Relaxed point defects in Ge2TeS (P21/m)

Each is one defect in a periodic cell, named by the atoms that it adds and removes. Nearby atoms may have rearranged, and its site needn't be the most stable one. Unless it was free, the lattice is the bulk crystal's, which may come from another functional.

One Ge vacancy (Ge31S16Te16), relaxed in r2SCAN:
63
Lattice="-11.9611 0 0.1001 -4.8195 8.0321 -8.3683 -21.6002 0 -16.6366" pbc="T T T"
Te -36.961 6.974 -23.565
Te -31.036 7.016 -23.556
Ge -25.627 4.741 -21.172
Ge -31.61 4.786 -21.105
Ge -22.39 7.182 -20.326
Ge -28.403 7.29 -20.306
S -32.126 6.622 -19.699
S -26.147 6.544 -19.643
S -32.309 2.876 -19.517
Te -29.122 4.941 -17.673
Te -23.12 4.91 -17.695
Ge -26.169 5.143 -17.657
Te -29.206 1.004 -17.602
Te -23.235 1.004 -17.588
Ge -20.17 4.975 -17.41
Ge -26.251 1.004 -17.06
Ge -32.241 1.004 -17.017
Ge -16.992 6.853 -15.788
Ge -29.156 3.008 -15.741
Ge -23.145 2.981 -15.708
Ge -22.988 6.847 -15.741
Te -25.972 7.102 -15.693
Te -19.986 7.117 -15.664
Te -20.18 3.066 -15.297
Te -26.217 3.024 -15.187
S -23.031 5.413 -13.765
S -17.047 5.42 -13.81
S -16.928 1.004 -13.497
S -22.85 1.004 -13.33
Ge -26.509 1.004 -13.168
Ge -20.807 5.299 -12.804
Ge -14.829 5.254 -12.836
Ge -11.757 7.159 -12.277
Ge -17.726 7.164 -12.228
Ge -17.57 2.858 -11.958
Ge -23.584 2.75 -11.938
S -15.346 3.419 -11.431
S -21.327 3.496 -11.275
S -9.53 7.176 -11.343
S -15.528 7.164 -11.248
Te -17.774 1.004 -9.817
Te -23.79 1.004 -9.719
Ge -9.388 4.898 -9.389
Te -12.341 5.1 -9.405
Te -18.3 5.13 -9.327
Ge -21.044 1.004 -9.228
Ge -15.059 1.004 -9.24
Ge -15.351 5.065 -9.042
Ge -12.376 7.033 -7.472
Te -9.191 2.939 -7.425
Ge -18.168 3.193 -7.373
Ge -12.173 3.187 -7.42
Ge -6.364 7.059 -7.44
Te -15.166 2.923 -7.296
S -6.25 4.627 -5.497
S -12.227 4.62 -5.442
S -12.178 1.004 -5.287
S -6.246 1.004 -5.339
Ge -15.965 1.004 -4.312
Ge -9.976 1.004 -4.275
Ge -12.906 2.876 -3.86
Ge -6.937 2.881 -3.909
S -4.711 2.864 -2.975

Br in place of one S atom (BrGe24S11Te12, charge +1), relaxed in r2SCAN:
48
Lattice="4.8195 0 8.3683 7.1416 0 -8.4684 0 12.0481 0" pbc="T T T"
S 5.824 5.047 -5.468
S 5.823 9.003 -5.463
S 5.726 1.004 -5.444
Ge 7.943 0.972 -4.607
Ge 8.013 4.997 -4.539
Ge 8.012 8.996 -4.529
Ge 5.121 3.088 -4.034
Ge 5.122 7.053 -4.047
Ge 5.119 11.022 -4.026
S 7.311 3.039 -3.164
S 7.316 7.031 -3.151
S 7.311 11.029 -3.158
Te 4.433 0.998 -1.387
Te 10.432 1.012 -1.362
Te 4.47 5.025 -1.396
Te 4.465 9.017 -1.404
Te 10.468 9.05 -1.354
Te 10.476 5.018 -1.348
Ge 7.485 0.989 -0.71
Ge 7.433 5.009 -0.692
Ge 7.455 9.027 -0.695
Ge 1.436 0.994 -0.602
Ge 1.489 4.992 -0.626
Ge 1.509 9.047 -0.639
Ge 4.57 11.043 0.45
Ge 4.574 3.043 0.458
Ge 10.568 3.014 0.53
Ge 4.601 7.046 0.478
Ge 10.571 11.111 0.527
Ge 10.703 7.064 0.56
Te 7.41 3.021 1.168
Te 1.488 7.04 1.237
Te 7.398 7.043 1.198
Te 7.404 11.053 1.162
Te 1.457 3.024 1.268
Te 1.457 11.049 1.263
Br 4.539 1.004 2.936
S 4.63 5.077 3.118
S 4.636 8.962 3.134
Ge 6.874 5.012 3.91
Ge 6.884 8.931 3.916
Ge 6.839 0.964 4.053
Ge 3.979 7.035 4.546
Ge 3.902 3.384 4.705
Ge 3.912 10.68 4.726
S 6.159 3.028 5.359
S 6.231 7.014 5.364
S 6.163 11.02 5.376

Br in place of one S atom (BrGe24S11Te12, charge -1), relaxed in r2SCAN:
48
Lattice="4.8195 0 8.3683 7.1416 0 -8.4684 0 12.0481 0" pbc="T T T"
S 5.736 1.048 -5.481
S 5.954 4.986 -5.457
S 5.834 8.896 -5.42
Ge 7.966 0.954 -4.631
Ge 8.129 4.867 -4.511
Ge 8.019 8.985 -4.547
Ge 5.141 3.08 -4.064
Ge 5.252 6.943 -3.952
Ge 5.12 11.007 -4.021
S 7.353 2.977 -3.165
S 7.317 11.045 -3.185
S 7.454 6.978 -3.117
Te 3.989 0.871 -1.885
Te 4.543 8.96 -1.464
Te 4.661 4.892 -1.345
Te 10.561 5.041 -1.306
Te 10.484 9.106 -1.287
Te 10.16 1.088 -1.22
Ge 1.104 0.919 -0.71
Ge 1.402 9.02 -0.65
Ge 1.573 4.945 -0.622
Ge 7.445 9.149 -0.641
Ge 7.55 5.059 -0.461
Ge 7.145 1.408 -0.425
Ge 4.763 2.556 0.182
Ge 4.358 11.143 0.201
Ge 4.602 6.99 0.438
Ge 10.695 7.108 0.577
Ge 10.326 11.201 0.605
Ge 10.715 3.052 0.711
Te 1.696 2.964 1.172
Te 1.554 7.016 1.215
Te 1.55 11.039 1.219
Te 7.365 11.2 1.191
Te 7.444 7.192 1.282
Te 7.796 3.238 1.546
Br 4.383 0.994 2.969
S 4.643 5.119 3.146
S 4.591 9.042 3.105
Ge 6.883 4.947 3.929
Ge 6.818 9.066 3.938
Ge 6.897 0.975 4.152
Ge 4.016 7.097 4.602
Ge 3.785 10.807 4.6
Ge 3.841 3.429 4.66
S 6.109 3.007 5.337
S 6.247 7.162 5.38
S 5.991 11.102 5.403

Br in place of one S atom (BrGe24S11Te12, atomic moments summing to 0.5 μB), relaxed in r2SCAN:
48
Lattice="4.8195 0 8.3683 7.1416 0 -8.4684 0 12.0481 0" pbc="T T T"
S 5.727 1.039 -5.472
S 5.973 4.971 -5.46
S 5.832 8.89 -5.445
Ge 7.967 0.94 -4.637
Ge 8.021 8.966 -4.554
Ge 8.145 4.87 -4.502
Ge 5.172 3.069 -4.047
Ge 5.237 6.948 -3.998
Ge 5.131 11.002 -4.036
S 7.388 2.965 -3.169
S 7.317 11.026 -3.186
S 7.429 6.983 -3.125
Te 4.039 0.838 -1.85
Te 4.497 8.916 -1.463
Te 4.705 4.895 -1.333
Te 10.614 5.043 -1.296
Te 10.447 9.093 -1.305
Te 10.193 1.079 -1.246
Ge 1.165 0.928 -0.711
Ge 1.38 9.006 -0.661
Ge 7.413 9.141 -0.673
Ge 1.528 4.966 -0.598
Ge 7.55 5.098 -0.456
Ge 7.239 1.389 -0.405
Ge 4.718 2.631 0.171
Ge 4.312 11.066 0.217
Ge 4.611 6.993 0.485
Ge 10.7 7.135 0.602
Ge 10.285 11.158 0.578
Ge 10.675 3.081 0.714
Te 1.673 2.979 1.201
Te 1.54 7.034 1.24
Te 1.481 11.043 1.215
Te 7.332 11.196 1.183
Te 7.428 7.218 1.294
Te 7.782 3.27 1.55
Br 4.407 1 2.963
S 4.668 5.119 3.134
S 4.586 9.046 3.098
Ge 6.812 9.058 3.941
Ge 6.896 4.994 3.96
Ge 6.918 0.979 4.153
Ge 3.882 3.414 4.649
Ge 3.992 7.093 4.568
Ge 3.793 10.826 4.587
S 6.146 3.015 5.335
S 6.214 7.163 5.385
S 5.999 11.102 5.4

Br in place of one S atom (BrGe24S11Te12, charge +1), relaxed in HSE06:
48
Lattice="4.8195 0 8.3683 7.1416 0 -8.4684 0 12.0481 0" pbc="T T T"
S 5.829 5.043 -5.458
S 5.827 9.003 -5.452
S 5.727 1.004 -5.441
Ge 7.935 0.971 -4.602
Ge 8.011 4.997 -4.536
Ge 8.009 8.994 -4.527
Ge 5.123 3.085 -4.034
Ge 5.121 7.052 -4.05
Ge 5.124 11.03 -4.03
S 7.306 3.042 -3.163
S 7.309 11.028 -3.157
S 7.306 7.032 -3.149
Te 4.427 0.995 -1.377
Te 4.455 5.023 -1.399
Te 4.452 9.014 -1.405
Te 10.427 1.005 -1.343
Te 10.47 5.025 -1.343
Te 10.463 9.044 -1.349
Ge 7.483 0.993 -0.71
Ge 7.411 5.012 -0.696
Ge 7.438 9.031 -0.698
Ge 1.439 0.998 -0.605
Ge 1.489 4.986 -0.633
Ge 1.51 9.051 -0.648
Ge 4.593 3.043 0.462
Ge 10.588 3.013 0.536
Ge 4.629 7.044 0.474
Ge 4.592 11.04 0.455
Ge 10.592 11.107 0.537
Ge 10.708 7.063 0.564
Te 7.413 3.026 1.155
Te 1.484 7.042 1.221
Te 7.403 7.045 1.189
Te 1.451 11.049 1.247
Te 7.412 11.059 1.15
Te 1.454 3.028 1.256
Br 4.545 1.003 2.934
S 4.633 5.082 3.122
S 4.641 8.954 3.138
Ge 6.871 5.014 3.916
Ge 6.884 8.927 3.922
Ge 6.83 0.961 4.054
Ge 3.978 7.034 4.551
Ge 3.9 3.389 4.705
Ge 3.914 10.675 4.725
S 6.153 3.033 5.353
S 6.223 7.014 5.367
S 6.159 11.016 5.371

Br in place of one S atom (BrGe24S11Te12, atomic moments summing to 0.5 μB), relaxed in HSE06:
48
Lattice="4.8195 0 8.3683 7.1416 0 -8.4684 0 12.0481 0" pbc="T T T"
S 5.73 1.044 -5.469
S 5.979 4.971 -5.454
S 5.837 8.886 -5.444
Ge 7.96 0.943 -4.629
Ge 8.019 8.955 -4.553
Ge 8.143 4.878 -4.504
Ge 5.169 3.073 -4.053
Ge 5.234 6.95 -4.003
Ge 5.133 11.014 -4.043
S 7.377 2.977 -3.171
S 7.313 11.022 -3.195
S 7.418 6.984 -3.125
Te 4.026 0.854 -1.843
Te 4.491 8.907 -1.451
Te 4.705 4.878 -1.335
Te 10.611 5.035 -1.301
Te 10.445 9.086 -1.293
Te 10.19 1.084 -1.219
Ge 1.147 0.929 -0.711
Ge 1.363 9.021 -0.66
Ge 7.392 9.15 -0.679
Ge 1.508 4.963 -0.596
Ge 7.221 1.387 -0.411
Ge 7.526 5.103 -0.45
Ge 4.717 2.625 0.177
Ge 4.315 11.076 0.222
Ge 4.634 6.978 0.489
Ge 10.715 7.122 0.598
Ge 10.289 11.151 0.579
Ge 10.694 3.083 0.715
Te 1.675 2.964 1.193
Te 1.541 7.043 1.225
Te 1.489 11.051 1.21
Te 7.349 11.205 1.175
Te 7.436 7.238 1.29
Te 7.8 3.252 1.534
Br 4.424 0.992 2.963
S 4.676 5.12 3.143
S 4.592 9.044 3.096
Ge 6.813 9.052 3.94
Ge 6.902 4.989 3.959
Ge 6.923 0.975 4.159
Ge 3.987 7.098 4.564
Ge 3.804 10.829 4.586
Ge 3.894 3.413 4.652
S 6.149 3.015 5.34
S 6.203 7.162 5.379
S 6.004 11.099 5.397

Br in place of one S atom (BrGe24S11Te12, charge -1), relaxed in HSE06:
48
Lattice="4.8195 0 8.3683 7.1416 0 -8.4684 0 12.0481 0" pbc="T T T"
S 5.737 1.054 -5.474
S 5.963 4.986 -5.452
S 5.839 8.888 -5.416
Ge 7.957 0.958 -4.622
Ge 8.128 4.872 -4.511
Ge 8.016 8.975 -4.546
Ge 5.135 3.086 -4.071
Ge 5.251 6.941 -3.956
Ge 5.121 11.017 -4.027
S 7.339 2.988 -3.169
S 7.311 11.042 -3.194
S 7.446 6.979 -3.118
Te 3.984 0.881 -1.875
Te 4.54 8.952 -1.451
Te 4.665 4.877 -1.341
Te 10.561 5.035 -1.308
Te 10.481 9.105 -1.277
Te 10.165 1.092 -1.177
Ge 1.094 0.92 -0.723
Ge 1.383 9.03 -0.654
Ge 1.571 4.944 -0.622
Ge 7.42 9.165 -0.647
Ge 7.531 5.061 -0.456
Ge 7.136 1.422 -0.442
Ge 4.765 2.546 0.198
Ge 4.35 11.149 0.207
Ge 4.627 6.973 0.446
Ge 10.708 7.098 0.57
Ge 10.313 11.187 0.618
Ge 10.736 3.058 0.721
Te 1.689 2.943 1.158
Te 1.555 7.019 1.2
Te 1.547 11.051 1.207
Te 7.376 11.224 1.173
Te 7.457 7.208 1.275
Te 7.815 3.221 1.536
Br 4.398 0.983 2.971
S 4.595 9.038 3.102
S 4.651 5.121 3.157
Ge 6.891 4.941 3.928
Ge 6.818 9.063 3.932
Ge 6.901 0.971 4.163
Ge 4.009 7.103 4.598
Ge 3.796 10.808 4.592
Ge 3.854 3.425 4.662
S 6.112 3.009 5.339
S 6.232 7.167 5.37
S 5.994 11.097 5.4

Sb in place of one Ge atom (Ge23S12SbTe12, charge -1), relaxed in r2SCAN:
48
Lattice="4.8195 0 8.3683 7.1416 0 -8.4684 0 12.0481 0" pbc="T T T"
S 5.822 0.992 -5.382
S 5.926 5.058 -5.363
S 5.873 8.967 -5.434
Ge 8.037 9.019 -4.523
Ge 8.014 0.936 -4.44
Ge 8.084 4.998 -4.392
Ge 5.206 7.01 -3.968
Ge 5.122 11.076 -4.036
Ge 5.164 3.064 -3.926
S 7.411 7.039 -3.055
S 7.323 11.037 -3.093
S 7.349 2.977 -3.017
Te 3.918 0.984 -1.979
Te 10.245 0.96 -1.293
Te 4.694 5 -1.273
Te 10.599 5.008 -1.314
Te 10.601 9 -1.256
Te 4.734 9.103 -1.176
Ge 1.155 0.901 -0.917
Ge 1.466 4.978 -0.694
Ge 1.453 8.974 -0.625
Ge 7.43 4.969 -0.496
Ge 7.503 9.013 -0.438
Sb 7.052 0.91 -0.287
Ge 4.387 2.68 0.159
Ge 4.521 11.536 0.237
Ge 10.589 2.987 0.549
Ge 10.583 7.033 0.603
Ge 10.642 11.089 0.637
Ge 4.524 7.14 0.675
Te 1.664 2.935 1.06
Te 1.613 11.082 1.131
Te 1.643 6.993 1.236
Te 7.629 7 1.373
Te 7.744 3.104 1.492
Te 7.768 10.919 1.565
S 4.536 8.984 2.925
S 4.462 1.02 3.032
S 4.591 4.989 2.993
Ge 6.712 8.967 3.823
Ge 6.734 0.935 3.877
Ge 6.776 4.974 3.908
Ge 3.861 3.059 4.441
Ge 3.902 6.997 4.387
Ge 3.81 11.146 4.362
S 6.067 2.983 5.296
S 6.102 7.028 5.259
S 6.005 11.059 5.26

Sb in place of one Ge atom (Ge23S12SbTe12, atomic moments summing to 0.5 μB), relaxed in r2SCAN:
48
Lattice="4.8195 0 8.3683 7.1416 0 -8.4684 0 12.0481 0" pbc="T T T"
S 5.799 0.991 -5.403
S 5.833 4.965 -5.428
S 5.805 9.045 -5.375
Ge 8.029 4.919 -4.554
Ge 8.024 0.963 -4.494
Ge 8.001 8.997 -4.516
Ge 5.113 3.006 -4.029
Ge 5.157 7.061 -3.985
Ge 5.104 11.113 -3.976
S 7.329 2.97 -3.117
S 7.365 7.014 -3.135
S 7.314 11.092 -3.074
Te 4.115 0.962 -1.531
Te 10.394 0.988 -1.355
Te 4.605 4.99 -1.254
Te 10.578 5.013 -1.304
Te 4.586 8.989 -1.302
Te 10.565 8.997 -1.341
Ge 1.298 0.946 -0.715
Sb 7.241 1.021 -0.578
Ge 1.45 5.006 -0.565
Ge 7.438 5.015 -0.579
Ge 1.42 8.969 -0.61
Ge 7.413 8.972 -0.649
Ge 4.366 11.125 0.431
Ge 4.401 2.885 0.471
Ge 10.493 11.056 0.503
Ge 10.543 3.019 0.564
Ge 4.523 7.028 0.606
Ge 10.509 7.037 0.557
Te 1.612 2.992 1.24
Te 1.574 11.032 1.213
Te 1.587 7.028 1.298
Te 7.564 7.044 1.262
Te 7.624 10.965 1.284
Te 7.692 3.118 1.373
S 4.62 0.989 3.006
S 4.631 4.975 3.002
S 4.626 9.065 3.032
Ge 6.85 0.97 3.947
Ge 6.816 4.936 3.889
Ge 6.807 9.028 3.933
Ge 3.93 2.996 4.379
Ge 3.976 7.08 4.428
Ge 3.907 11.135 4.421
S 6.136 2.967 5.3
S 6.176 7.039 5.285
S 6.109 11.097 5.348

Sb in place of one Ge atom (Ge23S12SbTe12, charge +1), loosely relaxed in r2SCAN:
48
Lattice="4.8195 0 8.3683 7.1416 0 -8.4684 0 12.0481 0" pbc="T T T"
S 5.828 0.978 -5.413
S 5.781 4.994 -5.432
S 5.816 9.034 -5.395
Ge 7.989 4.971 -4.586
Ge 8.034 0.97 -4.536
Ge 8.025 8.937 -4.535
Ge 5.124 2.996 -4.03
Ge 5.121 7.064 -4.014
Ge 5.157 11.064 -3.984
S 7.329 2.994 -3.142
S 7.328 7.009 -3.137
S 7.364 11.043 -3.108
Te 10.556 0.993 -1.367
Te 10.518 9.008 -1.369
Te 4.418 1.008 -1.287
Te 4.512 5.012 -1.274
Te 10.503 5.011 -1.344
Te 4.516 9.021 -1.307
Sb 7.369 0.976 -0.709
Ge 7.36 8.955 -0.698
Ge 1.413 0.956 -0.606
Ge 1.398 4.996 -0.594
Ge 7.384 5.015 -0.647
Ge 1.383 8.964 -0.623
Ge 10.533 3.04 0.526
Ge 10.502 7.038 0.534
Ge 10.524 11.043 0.489
Ge 4.43 3.063 0.609
Ge 4.514 7.045 0.59
Ge 4.401 11.037 0.56
Te 7.487 7.029 1.225
Te 1.525 11.019 1.25
Te 7.536 10.975 1.229
Te 1.503 3.006 1.276
Te 7.494 3.058 1.275
Te 1.503 7.019 1.293
S 4.665 0.986 3.042
S 4.602 5.004 3.014
S 4.663 9.046 3.047
Ge 6.859 0.987 3.943
Ge 6.797 4.982 3.877
Ge 6.854 8.981 3.952
Ge 3.959 3.009 4.423
Ge 3.954 7.106 4.43
Ge 3.993 11.084 4.472
S 6.166 3.013 5.312
S 6.159 7.027 5.316
S 6.198 11.047 5.356

Sb in place of one Ge atom (Ge23S12SbTe12, charge +1), relaxed in HSE06:
48
Lattice="4.8195 0 8.3683 7.1416 0 -8.4684 0 12.0481 0" pbc="T T T"
S 5.828 0.991 -5.429
S 5.8 5.006 -5.432
S 5.801 9.025 -5.407
Ge 7.998 4.978 -4.553
Ge 8.021 0.972 -4.532
Ge 8.002 8.952 -4.537
Ge 5.118 3.023 -4.049
Ge 5.107 7.052 -4.021
Ge 5.137 11.071 -4.012
S 7.311 3.006 -3.15
S 7.305 7.017 -3.132
S 7.331 11.048 -3.133
Te 10.596 0.983 -1.338
Te 10.563 4.998 -1.331
Te 4.557 9.014 -1.261
Te 10.562 9.007 -1.345
Te 4.467 0.99 -1.217
Te 4.564 4.994 -1.239
Sb 7.317 0.976 -0.651
Ge 7.341 5.02 -0.672
Ge 7.332 8.96 -0.714
Ge 1.379 0.965 -0.615
Ge 1.371 5.006 -0.615
Ge 1.364 8.969 -0.646
Ge 10.49 3.024 0.54
Ge 10.432 7.029 0.537
Ge 10.467 11.031 0.522
Ge 4.443 7.032 0.621
Ge 4.352 11.011 0.639
Ge 4.371 3.053 0.661
Te 7.567 7.033 1.197
Te 1.569 11.027 1.236
Te 7.614 10.982 1.224
Te 1.566 3.017 1.26
Te 7.59 3.07 1.259
Te 1.572 7.031 1.266
S 4.647 0.996 3.028
S 4.627 5.011 3.015
S 4.643 9.024 3.027
Ge 6.844 0.982 3.903
Ge 6.82 4.989 3.892
Ge 6.835 8.982 3.916
Ge 3.967 3.033 4.427
Ge 3.951 7.069 4.42
Ge 3.986 11.076 4.449
S 6.174 3.02 5.293
S 6.155 7.028 5.302
S 6.191 11.04 5.308

Sb in place of one Ge atom (Ge23S12SbTe12, atomic moments summing to 0.5 μB), relaxed in HSE06:
48
Lattice="4.8195 0 8.3683 7.1416 0 -8.4684 0 12.0481 0" pbc="T T T"
S 5.808 0.991 -5.393
S 5.837 4.968 -5.427
S 5.811 9.031 -5.38
Ge 8.021 0.963 -4.485
Ge 8.025 4.927 -4.544
Ge 7.999 8.993 -4.51
Ge 5.115 3.018 -4.029
Ge 5.159 7.057 -3.995
Ge 5.111 11.1 -3.984
S 7.32 2.977 -3.118
S 7.359 7.015 -3.135
S 7.307 11.093 -3.079
Te 4.131 0.956 -1.538
Te 10.378 0.987 -1.333
Te 10.589 5.012 -1.294
Te 4.597 8.986 -1.285
Te 10.567 8.988 -1.326
Te 4.622 4.972 -1.241
Ge 1.283 0.942 -0.742
Ge 7.391 8.986 -0.658
Ge 1.426 5.009 -0.585
Ge 7.419 5.021 -0.592
Ge 1.396 8.972 -0.621
Sb 7.226 1.04 -0.537
Ge 4.365 11.136 0.446
Ge 4.404 2.858 0.476
Ge 10.498 11.052 0.515
Ge 10.553 3.014 0.571
Ge 4.515 7.019 0.616
Ge 10.511 7.032 0.564
Te 1.626 2.984 1.215
Te 1.575 11.042 1.192
Te 1.604 7.027 1.281
Te 7.582 7.055 1.255
Te 7.637 10.987 1.276
Te 7.714 3.115 1.36
S 4.633 0.99 3.024
S 4.628 4.977 3.003
S 4.625 9.059 3.031
Ge 6.856 0.968 3.95
Ge 6.806 4.944 3.891
Ge 6.802 9.024 3.93
Ge 3.932 3.008 4.384
Ge 3.972 7.08 4.416
Ge 3.909 11.128 4.423
S 6.132 2.972 5.298
S 6.167 7.042 5.279
S 6.104 11.093 5.34

Sb in place of one Ge atom (Ge23S12SbTe12, charge -1), relaxed in HSE06:
48
Lattice="4.8195 0 8.3683 7.1416 0 -8.4684 0 12.0481 0" pbc="T T T"
S 5.825 0.992 -5.374
S 5.923 5.058 -5.363
S 5.864 8.963 -5.424
Ge 8.028 9.014 -4.521
Ge 8.013 0.936 -4.434
Ge 8.076 4.999 -4.395
Ge 5.206 7.014 -3.97
Ge 5.115 11.083 -4.033
Ge 5.157 3.066 -3.932
S 7.405 7.037 -3.061
S 7.309 11.038 -3.097
S 7.341 2.981 -3.037
Te 3.916 0.984 -1.965
Te 10.228 0.946 -1.268
Te 10.615 5.01 -1.298
Te 10.609 8.992 -1.252
Te 4.71 4.986 -1.24
Te 4.75 9.117 -1.164
Ge 1.143 0.906 -0.922
Ge 1.441 4.984 -0.704
Ge 1.43 8.993 -0.624
Ge 7.433 4.969 -0.526
Ge 7.493 9.006 -0.454
Sb 7.077 0.898 -0.279
Ge 4.377 2.668 0.177
Ge 4.524 11.552 0.25
Ge 10.578 2.981 0.56
Ge 10.579 7.035 0.614
Ge 4.526 7.139 0.691
Ge 10.661 11.073 0.653
Te 1.675 2.927 1.026
Te 1.624 11.112 1.112
Te 1.665 6.998 1.215
Te 7.658 6.997 1.365
Te 7.726 3.092 1.46
Te 7.783 10.923 1.549
S 4.531 8.976 2.938
S 4.482 1.019 3.042
S 4.595 4.99 2.991
Ge 6.702 8.974 3.829
Ge 6.748 0.936 3.888
Ge 6.771 4.966 3.908
Ge 3.868 3.061 4.433
Ge 3.899 7.002 4.379
Ge 3.811 11.146 4.36
S 6.069 2.981 5.292
S 6.091 7.026 5.251
S 5.998 11.066 5.262

Co in place of one Ge atom (CoGe23S12Te12, charge +1), loosely relaxed in r2SCAN:
48
Lattice="4.8195 0 8.3683 7.1416 0 -8.4684 0 12.0481 0" pbc="T T T"
S 5.732 5.067 -5.458
S 5.774 9.039 -5.507
S 5.431 1 -5.436
Ge 7.781 0.984 -4.598
Ge 7.911 4.946 -4.505
Ge 7.938 9.09 -4.488
Ge 4.898 3.168 -4.083
Ge 4.889 10.962 -4.084
Ge 5.093 7.099 -4.016
S 7.086 2.958 -3.203
S 7.086 11.096 -3.19
S 7.273 7.071 -3.12
Te 10.027 1.033 -1.724
Te 4.429 0.996 -1.34
Te 4.404 5.005 -1.233
Te 10.28 4.961 -1.202
Te 4.434 9.04 -1.234
Te 10.278 9.136 -1.194
Ge 1.661 0.956 -0.992
Ge 1.65 5.045 -0.668
Ge 1.684 8.952 -0.705
Ge 7.551 4.941 -0.515
Ge 7.543 9.103 -0.508
Ge 10.782 2.765 0.189
Ge 10.835 11.36 0.156
Ge 4.667 2.948 0.614
Ge 4.701 11.164 0.609
Ge 4.662 7.054 0.655
Ge 10.645 7.086 0.708
Co 9.411 0.998 0.886
Te 1.39 2.962 1.148
Te 1.455 11.086 1.116
Te 1.451 7.037 1.229
Te 7.463 2.865 1.253
Te 7.389 7.04 1.293
Te 7.484 11.181 1.291
S 4.447 0.974 3.036
S 4.633 5.02 3.004
S 4.651 8.996 3.054
Ge 6.688 0.95 3.794
Ge 6.886 4.881 3.837
Ge 6.892 8.965 3.885
Ge 3.904 3.102 4.416
Ge 4.04 7.015 4.46
Ge 3.935 10.979 4.476
S 6.107 3.014 5.286
S 6.234 6.987 5.307
S 6.151 11.042 5.319

Co in place of one Ge atom (CoGe23S12Te12, charge +3), relaxed in r2SCAN:
48
Lattice="4.8195 0 8.3683 7.1416 0 -8.4684 0 12.0481 0" pbc="T T T"
S 5.529 9.484 -5.464
S 6.112 1.053 -5.271
S 6.032 4.668 -5.053
Ge 7.79 9.012 -4.903
Ge 8.195 5.569 -4.533
Ge 8.255 0.85 -4.154
Ge 4.85 6.402 -3.938
Ge 5.132 11.384 -3.886
Ge 5.393 2.735 -3.628
S 7.097 7.284 -3.309
S 7.275 11.327 -2.653
S 7.527 2.516 -2.548
Te 10.342 5.131 -1.487
Te 10.799 0.933 -1.42
Te 4.39 5.076 -1.439
Te 4.21 8.978 -1.224
Te 4.623 0.922 -1.125
Te 10.26 9.044 -1.099
Co 7.206 0.929 -1.006
Ge 1.519 4.883 -1.044
Ge 7.482 4.865 -0.964
Ge 1.569 1.025 -0.742
Ge 7.46 8.977 -0.63
Ge 1.484 9.085 -0.389
Ge 10.689 3.096 0.296
Ge 4.6 3.118 0.486
Ge 10.401 6.954 0.601
Ge 4.538 7.026 0.658
Te 7.338 2.801 0.787
Ge 4.415 10.724 0.811
Ge 10.204 10.891 0.92
Te 1.419 3.14 1.024
Te 7.402 11.306 0.967
Te 7.313 6.892 1.081
Te 1.709 11.2 1.303
Te 1.199 7.086 1.449
S 4.418 9.056 2.677
S 4.636 4.997 3.037
S 4.824 1.168 3.13
Ge 6.675 8.957 3.485
Ge 7.095 0.67 3.754
Ge 6.892 5.232 3.853
Ge 3.852 6.827 4.331
Ge 3.999 11.366 4.439
Ge 4.112 3.03 4.66
S 6.088 7.181 5.094
S 6.274 10.912 5.059
S 6.364 3.347 5.447

Co in place of one Ge atom (CoGe23S12Te12, charge -1, atomic moments summing to 1.9 μB), loosely relaxed in r2SCAN:
48
Lattice="4.8195 0 8.3683 7.1416 0 -8.4684 0 12.0481 0" pbc="T T T"
S 5.739 9.052 -5.457
S 5.741 5.013 -5.441
S 5.419 1.016 -5.293
Ge 7.773 0.973 -4.594
Ge 7.934 9.07 -4.55
Ge 7.934 4.938 -4.541
Ge 5.116 7.079 -4.027
Ge 4.966 3.156 -3.942
Ge 4.952 10.997 -3.948
S 7.19 2.987 -3.157
S 7.308 7.055 -3.158
S 7.184 11.083 -3.168
Te 10.305 1.004 -1.681
Te 4.43 1.005 -1.4
Te 4.439 5.024 -1.269
Te 10.351 4.985 -1.311
Te 4.46 9.028 -1.268
Te 10.357 9.047 -1.305
Ge 1.585 0.965 -0.931
Ge 1.614 5.032 -0.685
Ge 1.641 8.989 -0.702
Ge 7.521 4.964 -0.544
Ge 7.561 9.087 -0.547
Ge 10.713 2.875 0.321
Ge 10.699 11.206 0.312
Ge 4.634 2.992 0.574
Ge 4.655 7.058 0.642
Ge 10.631 7.052 0.578
Ge 4.689 11.138 0.569
Co 9.258 1.002 1.031
Te 1.437 2.997 1.132
Te 1.42 11.073 1.122
Te 1.45 7.041 1.203
Te 7.363 2.971 1.292
Te 7.43 7.042 1.256
Te 7.383 11.088 1.307
S 4.471 0.983 2.996
S 4.63 5.009 3
S 4.625 9.005 3.019
Ge 6.705 0.938 3.792
Ge 6.879 4.843 3.775
Ge 6.851 9.025 3.832
Ge 3.904 3.046 4.426
Ge 4.043 7.036 4.453
Ge 3.898 11.079 4.465
S 6.117 2.992 5.263
S 6.217 7.031 5.283
S 6.116 11.048 5.291

Co in place of one Ge atom (CoGe23S12Te12, charge -3), loosely relaxed in r2SCAN:
48
Lattice="4.8195 0 8.3683 7.1416 0 -8.4684 0 12.0481 0" pbc="T T T"
S 5.586 9.44 -5.71
S 5.94 1.015 -5.398
S 6.071 4.737 -5.017
Ge 7.77 9.138 -4.828
Ge 8.112 0.73 -4.386
Ge 4.747 6.55 -4.196
Ge 5.062 11.212 -4.053
Ge 5.273 2.787 -3.768
Ge 8.031 5.48 -3.741
S 6.864 7.479 -3.286
S 7.285 10.926 -3.148
S 7.45 2.514 -2.822
Te 4.18 5.348 -1.775
Te 10.667 0.901 -1.633
Ge 7.638 4.731 -1.268
Te 4.813 1.006 -1.161
Te 10.44 4.965 -1.221
Te 10.282 8.92 -1.133
Te 4.351 9.187 -1.101
Ge 1.486 5.075 -0.968
Ge 1.518 0.962 -0.856
Co 6.98 2.654 -0.683
Ge 1.569 9.024 -0.599
Ge 7.477 8.969 -0.534
Ge 5.007 3.405 0.14
Ge 10.745 2.817 0.445
Ge 10.623 7.013 0.716
Ge 4.534 7.152 0.703
Ge 10.548 10.968 0.686
Te 7.274 6.635 0.766
Ge 4.669 11.153 0.809
Te 1.485 2.96 1.017
Te 1.36 6.972 1.223
Te 1.356 11.098 1.173
Te 7.32 10.818 1.547
Te 7.688 2.945 1.696
S 4.528 8.599 2.787
S 4.66 1.141 3.088
S 4.548 5.001 3.054
Ge 6.972 1.143 3.621
Ge 6.71 8.964 3.696
Ge 6.814 5.098 3.874
Ge 3.849 6.858 4.434
Ge 3.971 11.365 4.524
Ge 4.012 3.088 4.638
S 6.074 10.695 5.209
S 6.274 3.2 5.356
S 5.996 6.883 5.439
